Crystal record: Pd3AuP8 (R-3)

The starting structure is a guess, made by putting other elements into another crystal's structure, and relaxing or resizing it with learned potentials.

Method
We optimised the atoms and lattice with plane-wave r2SCAN in our DFT code, keeping the symmetry. For comparison we relaxed it with PBEsol (our DFT code), the hybrid HSEsol+SOC (our DFT code) and the machine-learned potential PET-OMAD-S.

Computing times, on virtual CPUs of a shared AMD EPYC server
Method | k-points | One run
r2SCAN (our DFT code) | 6×6×6 | 61 s on 1 CPU
r2SCAN (VASP) | 6×6×6 | not given
PBEsol (our DFT code) | 6×6×6 | 31 s on 1 CPU
LAK (VASP) | 6×6×6 | not given
TASK (VASP) | 6×6×6 | not given
HSEsol+SOC (our DFT code) | 6×6×6 | 2.5 min on 16 CPUs
HSE06 (our DFT code) | 6×6×6 | 45 s on 6 CPUs
PET-OMAD-S | n/a | under 1 s on 1 CPU
One run is the wall time to compute the 12-atom cell from scratch, at fixed geometry with those k-points, plus any analysis of its bands, orbitals and charges, which differs between methods.

The formation energy's elemental references include orthorhombic P. HSEsol+SOC tends to make a metal's bands too wide and its moments too large, so a GGA is often nearer to measurement. HSEsol is HSE06's screened hybrid on PBEsol in place of PBE. The density of states is a broadened average over interpolated bands, and can be 20% or more from the value at the Fermi level itself.

Properties
Property | Method and value
Formation energy (eV/atom) | r2SCAN gives −0.319, PBEsol gives −0.377, PET-OMAD-S gives −0.376
Bulk modulus (GPa) | PBEsol gives 152, PET-OMAD-S gives 144
Density of states within 0.4 eV of E_F (states/eV per atom) | r2SCAN gives 0.35, PBEsol gives 0.36, HSEsol+SOC gives 0.30
Shear modulus (GPa) | PBEsol gives 72, PET-OMAD-S gives 70

LAK in the program VASP disagrees on the formation energy, giving −0.151 eV/atom.

Stability
At 0 K, PBEsol finds no imaginary vibration at the zone centre.

Structure
data_Pd3AuP8
_symmetry_space_group_name_H-M 'R-3'
_symmetry_Int_Tables_number 148
_cell_length_a 8.19
_cell_length_b 8.19
_cell_length_c 10.063
_cell_angle_alpha 90
_cell_angle_beta 90
_cell_angle_gamma 120
loop_
_atom_site_label
_atom_site_fract_x
_atom_site_fract_y
_atom_site_fract_z
P1 0 0 0.1087
P2 0.0676 0.4217 0.0338
Pd1 0 0.5 0.5
Au1 0 0 0.5